Relaxed crystal structures

Pb3O4 (P42/mbc), relaxed in HSE06:
{"group": "P4_2/mbc", "cell": {"a": 8.944, "c": 6.609}, "sites": [["Pb", "4d", 0, 0.5, 0.25], ["Pb", "8h", 0.147, 0.1667, 0], ["O", "8g", 0.3307, 0.8307, 0.25], ["O", "8h", 0.0959, 0.6298, 0]]}

Pb2O3 (P21/c), relaxed in HSE06:
{"group": "P2_1/c", "cell": {"a": 7.611, "b": 5.651, "c": 7.881, "beta": 112.93}, "sites": [["Pb", "4e", 0.085, 0.2459, 0.116], ["Pb", "4e", 0.3859, 0.7435, 0.844], ["O", "4e", 0.0582, 0.0721, 0.3568], ["O", "4e", 0.1882, 0.5889, 0.5518], ["O", "4e", 0.3636, 0.1274, 0.7562]]}

PbO (P4/nmm), relaxed in HSE06:
{"group": "P4/nmm", "origin": 2, "cell": {"a": 3.98, "c": 5.64}, "sites": [["Pb", "2c", 0.25, 0.25, 0.2094], ["O", "2a", 0.75, 0.25, 0]]}
